Relaxed surfaces of In3Se4S (Cm)

Miller indices refer to the conventional cell with roughly a = 21.7 Å, b = 3.9 Å, c = 15.2 Å, beta = 90.8°. A slab's termination, or an adsorbate's site, needn't be the most stable one. Unless it was free, the lattice is the bulk crystal's, which may come from another functional.

A (001) slab (9 In, 3 S and 12 Se atoms), relaxed in r2SCAN+rVV10 with the first 8 atoms held:
24
Lattice="3.9227 0 0 -1.9614 10.8254 0 0 0 26.9521" pbc="T T F"
Se 0 10.318 10.399
Se 1.961 6.873 10.489
Se 1.961 4.398 13.208
Se 0 0.858 13.262
Se 0 8.082 13.261
In 0 5.709 14.377
In 1.961 2.09 14.486
In 1.961 9.339 14.465
Se 0 5.694 7.109
Se 1.961 8.885 7.129
Se 0 2.261 7.669
In 1.961 4.975 8.725
In 0 7.89 8.807
In 1.961 10.798 8.819
Se 0 3.204 9.806
S 0 5.46 16.777
S 1.961 1.839 16.877
S 1.961 9.09 16.859
In 1.961 6.521 18.333
In 0 2.89 18.436
In 0 10.121 18.435
Se 1.961 4.196 19.7
Se 0 7.749 19.696
Se 0 0.554 19.762

A (001) slab (9 In, 3 S and 12 Se atoms), relaxed in r2SCAN+rVV10 with the first 15 atoms held:
24
Lattice="3.9227 0 0 -1.9614 10.8254 0 0 0 26.9521" pbc="T T F"
Se 0 0.554 5.94
Se 1.961 4.196 6.003
Se 0 7.749 6.006
In 0 2.89 7.266
In 0 10.121 7.267
In 1.961 6.521 7.369
S 1.961 1.839 8.825
S 1.961 9.09 8.843
S 0 5.46 8.925
In 1.961 2.09 11.216
In 1.961 9.339 11.238
In 0 5.709 11.325
Se 0 0.858 12.44
Se 0 8.082 12.441
Se 1.961 4.398 12.494
Se 1.961 6.935 15.337
Se 0 10.295 15.295
Se 0 3.271 15.932
In 1.961 10.818 16.854
In 0 7.922 17.027
In 1.961 5.012 17.068
Se 0 2.265 18.038
Se 1.961 8.98 18.641
Se 0 5.707 18.695

A (001) slab with H added as an adsorbate (1 H, 18 In, 6 S and 24 Se atoms), relaxed in r2SCAN+rVV10 with the first 30 atoms held:
49
Lattice="7.8454 0 0 -1.9614 10.8254 0 0 0 26.9521" pbc="T T F"
Se 0 0.554 5.94
Se 3.923 0.554 5.94
Se 1.961 4.196 6.003
Se 5.884 4.196 6.003
Se 0 7.749 6.006
Se 3.923 7.749 6.006
In 0 2.89 7.266
In 3.923 2.89 7.266
In 0 10.121 7.267
In 3.923 10.121 7.267
In 1.961 6.521 7.369
In 5.884 6.521 7.369
S 1.961 1.839 8.825
S 5.884 1.839 8.825
S 1.961 9.09 8.843
S 5.884 9.09 8.843
S 0 5.46 8.925
S 3.923 5.46 8.925
In 1.961 2.09 11.216
In 5.884 2.09 11.216
In 1.961 9.339 11.238
In 5.884 9.339 11.238
In 0 5.709 11.325
In 3.923 5.709 11.325
Se 0 0.858 12.44
Se 3.923 0.858 12.44
Se 0 8.082 12.441
Se 3.923 8.082 12.441
Se 1.961 4.398 12.494
Se 5.884 4.398 12.494
Se 4.076 10.591 15.231
Se 1.724 6.764 15.318
Se 0.099 10.198 15.432
H 2.805 7.752 15.499
Se 5.602 7.162 15.827
Se 0.04 3.428 15.987
Se 3.9 3.364 16.121
In 2.164 10.812 16.839
In 0.066 0.078 16.908
In 5.968 4.975 17.209
In 0.035 8.008 17.198
In 2.116 5.067 17.329
Se 0.145 2.363 18.082
In 4.356 7.899 18.08
Se 3.918 2.184 18.152
Se 2.131 9.023 18.717
Se 0.093 5.822 18.826
Se -1.578 9.366 19.008
Se 4.09 5.514 19.098

A (001) slab with H added as an adsorbate (1 H, 18 In, 6 S and 24 Se atoms), relaxed in r2SCAN+rVV10 with the first 30 atoms held:
49
Lattice="7.8454 0 0 -1.9614 10.8254 0 0 0 26.9521" pbc="T T F"
Se 0 5.694 5.859
Se 3.923 5.694 5.859
Se 1.961 8.885 5.879
Se 5.884 8.885 5.879
Se 0 2.261 6.419
Se 3.923 2.261 6.419
In 1.961 4.975 7.475
In 5.884 4.975 7.475
In 0 7.89 7.557
In 3.923 7.89 7.557
In 1.961 10.798 7.569
In 5.884 10.798 7.569
Se 0 3.204 8.556
Se 3.923 3.204 8.556
Se 0 10.318 9.149
Se 3.923 10.318 9.149
Se 1.961 6.873 9.239
Se 5.884 6.873 9.239
Se 0 0.858 12.012
Se 3.923 0.858 12.012
Se 1.961 4.398 11.958
Se 5.884 4.398 11.958
Se 0 8.082 12.011
Se 3.923 8.082 12.011
In 0 5.709 13.127
In 3.923 5.709 13.127
In 1.961 2.09 13.236
In 5.884 2.09 13.236
In 1.961 9.339 13.215
In 5.884 9.339 13.215
S 3.933 5.431 15.542
S 0.003 5.543 15.58
S 5.889 1.916 15.673
S 1.965 2.05 15.656
S 1.911 9.19 15.653
S 5.934 9.176 15.652
In -0.001 10.582 16.924
In 5.818 6.52 17.05
In 2.043 6.47 17.085
In 3.923 10.225 17.168
In -0.041 2.989 17.268
In 3.977 2.961 17.296
Se 0.016 7.85 18.317
Se 3.926 7.802 18.413
Se 0.012 0.614 18.524
Se 3.911 0.599 18.539
Se 1.967 4.231 18.529
Se 5.893 4.298 18.553
H -0.004 7.352 19.698

A (001) slab (18 In, 6 S and 24 Se atoms), relaxed in r2SCAN+rVV10 with the first 30 atoms held:
48
Lattice="7.8454 0 0 -1.9614 10.8254 0 0 0 26.9521" pbc="T T F"
Se 0 0.554 5.94
Se 3.923 0.554 5.94
Se 1.961 4.196 6.003
Se 5.884 4.196 6.003
Se 0 7.749 6.006
Se 3.923 7.749 6.006
In 0 2.89 7.266
In 3.923 2.89 7.266
In 0 10.121 7.267
In 3.923 10.121 7.267
In 1.961 6.521 7.369
In 5.884 6.521 7.369
S 1.961 1.839 8.825
S 5.884 1.839 8.825
S 1.961 9.09 8.843
S 5.884 9.09 8.843
S 0 5.46 8.925
S 3.923 5.46 8.925
In 1.961 2.09 11.216
In 5.884 2.09 11.216
In 1.961 9.339 11.238
In 5.884 9.339 11.238
In 0 5.709 11.325
In 3.923 5.709 11.325
Se 0 0.858 12.44
Se 3.923 0.858 12.44
Se 0 8.082 12.441
Se 3.923 8.082 12.441
Se 1.961 4.398 12.494
Se 5.884 4.398 12.494
Se -0.063 10.238 15.268
Se 3.849 10.363 15.319
Se 1.961 7.031 15.381
Se 5.867 6.959 15.383
Se 2.484 3.014 15.794
Se 7.114 3.011 15.994
In 5.858 10.726 16.867
In 1.878 10.802 16.873
In 2.063 5.196 17.148
In 0.041 7.967 17.066
In 3.962 7.961 17.07
In 6.049 5.132 17.158
Se 2.782 2.156 17.907
Se 7.454 2.148 18.094
Se 4.068 5.573 18.713
Se 2.048 9.021 18.691
Se 5.957 8.951 18.693
Se 0.147 5.686 18.773

A (001) slab with CO added as an adsorbate (1 C, 18 In, 1 O, 6 S and 24 Se atoms), relaxed in r2SCAN+rVV10 with the first 30 atoms held:
50
Lattice="7.8454 0 0 -1.9614 10.8254 0 0 0 26.9521" pbc="T T F"
Se 0 0.554 5.94
Se 3.923 0.554 5.94
Se 1.961 4.196 6.003
Se 5.884 4.196 6.003
Se 0 7.749 6.006
Se 3.923 7.749 6.006
In 0 2.89 7.266
In 3.923 2.89 7.266
In 0 10.121 7.267
In 3.923 10.121 7.267
In 1.961 6.521 7.369
In 5.884 6.521 7.369
S 1.961 1.839 8.825
S 5.884 1.839 8.825
S 1.961 9.09 8.843
S 5.884 9.09 8.843
S 0 5.46 8.925
S 3.923 5.46 8.925
In 1.961 2.09 11.216
In 5.884 2.09 11.216
In 1.961 9.339 11.238
In 5.884 9.339 11.238
In 0 5.709 11.325
In 3.923 5.709 11.325
Se 0 0.858 12.44
Se 3.923 0.858 12.44
Se 0 8.082 12.441
Se 3.923 8.082 12.441
Se 1.961 4.398 12.494
Se 5.884 4.398 12.494
Se 1.796 6.753 15.227
Se 6.103 6.83 15.218
Se -0.04 10.246 15.651
Se 3.825 10.234 15.747
Se 0.282 3.151 16.035
Se 4.243 3.245 16.067
In 3.932 7.657 16.3
In 6.041 4.905 17.034
In 0.059 7.822 17.011
In 2.062 4.845 17.085
In 7.819 0.031 17.231
In 3.806 0.166 17.255
Se -0.262 2.329 18.219
Se 3.646 2.492 18.277
Se 3.971 6.17 18.468
Se 0.061 5.698 18.693
Se 6.161 8.959 19.051
Se 1.664 9.068 19.062
C -0.045 9.887 19.696
O 1.89 0.001 20.413

A (001) slab (18 In, 6 S and 24 Se atoms), relaxed in r2SCAN+rVV10 with the first 30 atoms held:
48
Lattice="7.8454 0 0 -1.9614 10.8254 0 0 0 26.9521" pbc="T T F"
Se 0 0.554 5.94
Se 3.923 0.554 5.94
Se 1.961 4.196 6.003
Se 5.884 4.196 6.003
Se 0 7.749 6.006
Se 3.923 7.749 6.006
In 0 2.89 7.266
In 3.923 2.89 7.266
In 0 10.121 7.267
In 3.923 10.121 7.267
In 1.961 6.521 7.369
In 5.884 6.521 7.369
S 1.961 1.839 8.825
S 5.884 1.839 8.825
S 1.961 9.09 8.843
S 5.884 9.09 8.843
S 0 5.46 8.925
S 3.923 5.46 8.925
In 1.961 2.09 11.216
In 5.884 2.09 11.216
In 1.961 9.339 11.238
In 5.884 9.339 11.238
In 0 5.709 11.325
In 3.923 5.709 11.325
Se 0 0.858 12.44
Se 3.923 0.858 12.44
Se 0 8.082 12.441
Se 3.923 8.082 12.441
Se 1.961 4.398 12.494
Se 5.884 4.398 12.494
Se 1.891 6.733 15.191
Se 6.046 6.796 15.193
Se -0.054 10.264 15.667
Se 0.306 3.111 16.049
Se 4.256 3.202 16.083
Se 3.829 10.223 16.059
In 3.953 7.649 16.425
In 0.072 7.784 16.84
In 6.041 4.873 17.034
In 2.088 4.822 17.065
In 0.081 0.009 17.428
In 3.684 0.102 17.44
Se -0.243 2.374 18.258
Se 3.66 2.498 18.302
Se 3.98 6.107 18.521
Se 0.074 5.759 18.617
Se -1.257 9.052 19.236
Se 1.145 9.115 19.234

A (001) slab (18 In, 6 S and 24 Se atoms), relaxed in r2SCAN+rVV10 with the first 30 atoms held:
48
Lattice="7.8454 0 0 -1.9614 10.8254 0 0 0 26.9521" pbc="T T F"
Se 0 5.694 5.859
Se 3.923 5.694 5.859
Se 1.961 8.885 5.879
Se 5.884 8.885 5.879
Se 0 2.261 6.419
Se 3.923 2.261 6.419
In 1.961 4.975 7.475
In 5.884 4.975 7.475
In 0 7.89 7.557
In 3.923 7.89 7.557
In 1.961 10.798 7.569
In 5.884 10.798 7.569
Se 0 3.204 8.556
Se 3.923 3.204 8.556
Se 0 10.318 9.149
Se 3.923 10.318 9.149
Se 1.961 6.873 9.239
Se 5.884 6.873 9.239
Se 0 0.858 12.012
Se 3.923 0.858 12.012
Se 1.961 4.398 11.958
Se 5.884 4.398 11.958
Se 0 8.082 12.011
Se 3.923 8.082 12.011
In 0 5.709 13.127
In 3.923 5.709 13.127
In 1.961 2.09 13.236
In 5.884 2.09 13.236
In 1.961 9.339 13.215
In 5.884 9.339 13.215
S 0 5.466 15.528
S 3.922 5.469 15.528
S 1.962 1.845 15.629
S 5.883 1.847 15.628
S 1.961 9.098 15.61
S 5.883 9.098 15.61
In 1.961 6.528 17.083
In 5.884 6.528 17.083
In 0 2.898 17.185
In 3.922 2.896 17.188
In -0.001 10.127 17.187
In 3.922 10.129 17.182
Se 0 7.756 18.448
Se 3.922 7.757 18.447
Se -0.001 0.562 18.513
Se 3.923 0.56 18.514
Se 1.961 4.204 18.45
Se 5.884 4.204 18.45
